Relaxed surfaces of HfScCN (R3m)

Miller indices refer to the conventional cell with roughly a = 3.2 Å, c = 15.8 Å. A slab's termination, or an adsorbate's site, needn't be the most stable one. Unless it was free, the lattice is the bulk crystal's, which may come from another functional.

A (10-14) slab (4 C, 4 Hf, 4 N and 4 Sc atoms), relaxed in RPBE with the first 8 atoms held:
16
Lattice="3.2724 0 0 0 6.5541 0 0 0 21.9858" pbc="T T F"
N 0 0.041 6.311
C 0 3.206 6.303
Sc 1.636 4.926 6.323
Hf 1.636 1.634 6.384
Sc 0 0.005 8.579
N 1.636 1.663 8.566
Hf 0 3.297 8.569
C 1.636 4.885 8.605
Sc 1.636 1.642 10.9
N 0 3.291 10.877
Hf 1.636 4.93 10.881
C 0 6.523 10.929
Hf 0 0.013 13.126
Sc 0 3.262 13.144
N 1.636 4.911 13.137
C 1.636 1.588 13.214

A (10-14) slab (4 C, 4 Hf, 4 N and 4 Sc atoms), relaxed in RPBE with the first 8 atoms held:
16
Lattice="3.2724 0 0 0 6.5541 0 0 0 21.9858" pbc="T T F"
C 1.636 1.588 6.275
Sc 0 3.262 6.343
N 1.636 4.914 6.348
Hf 0 0.014 6.362
Sc 1.636 1.639 8.591
N 0 3.297 8.605
Hf 1.636 4.931 8.601
C 0 6.519 8.566
Hf 0 3.32 10.916
C 1.636 4.882 10.888
Sc 0 6.543 10.888
N 1.636 1.655 10.952
Hf 1.636 1.631 13.1
N 0 0.037 13.178
C 0 3.212 13.185
Sc 1.636 4.93 13.175

A (10-14) slab with CO added as an adsorbate (9 C, 8 Hf, 8 N, 1 O and 8 Sc atoms), relaxed in RPBE with the first 16 atoms held:
34
Lattice="6.5448 0 0 0 6.5541 0 0 0 21.9858" pbc="T T F"
N 0 0.041 6.311
N 3.272 0.041 6.311
C 0 3.206 6.303
C 3.272 3.206 6.303
Sc 1.636 4.926 6.323
Sc 4.909 4.926 6.323
Hf 1.636 1.634 6.384
Hf 4.909 1.634 6.384
Sc 0 0.005 8.579
Sc 3.272 0.005 8.579
N 1.636 1.663 8.566
N 4.909 1.663 8.566
Hf 0 3.297 8.569
Hf 3.272 3.297 8.569
C 1.636 4.885 8.605
C 4.909 4.885 8.605
Sc 1.636 1.634 10.835
Hf 4.909 4.922 10.818
Sc 4.909 1.633 10.884
N 0.008 3.282 10.921
N 3.264 3.282 10.921
Hf 1.636 4.921 10.871
C 0.009 6.539 10.96
C 3.264 6.539 10.96
Sc 3.348 3.314 13.11
Sc 6.469 3.314 13.11
Hf 3.342 6.496 13.102
Hf 6.476 6.495 13.102
C 4.908 1.594 13.239
N 1.636 4.934 13.178
N 4.908 4.931 13.157
C 1.637 1.614 13.487
C 1.638 1.752 14.799
O 1.639 1.894 15.984

A (10-14) slab with CO added as an adsorbate (9 C, 8 Hf, 8 N, 1 O and 8 Sc atoms), relaxed in RPBE with the first 16 atoms held:
34
Lattice="6.5448 0 0 0 6.5541 0 0 0 21.9858" pbc="T T F"
C 1.636 1.588 6.275
C 4.909 1.588 6.275
Sc 0 3.262 6.343
Sc 3.272 3.262 6.343
N 1.636 4.914 6.348
N 4.909 4.914 6.348
Hf 0 0.014 6.362
Hf 3.272 0.014 6.362
Sc 1.636 1.639 8.591
Sc 4.909 1.639 8.591
N 0 3.297 8.605
N 3.272 3.297 8.605
Hf 1.636 4.931 8.601
Hf 4.909 4.931 8.601
C 0 6.519 8.566
C 3.272 6.519 8.566
Hf 0 3.321 10.832
Sc 3.272 6.529 10.83
Hf 3.272 3.316 10.892
C 1.625 4.875 10.92
C 4.92 4.875 10.92
Sc 0 6.533 10.875
N 1.624 1.667 10.972
N 4.921 1.667 10.972
Hf 1.705 1.569 13.065
Hf 4.84 1.569 13.065
Sc 1.702 4.984 13.139
Sc 4.842 4.984 13.139
N 0 0.075 13.216
N 3.272 0.056 13.168
C 3.272 3.211 13.217
C 0 3.25 13.368
C 0 3.384 14.679
O 0 3.541 15.867
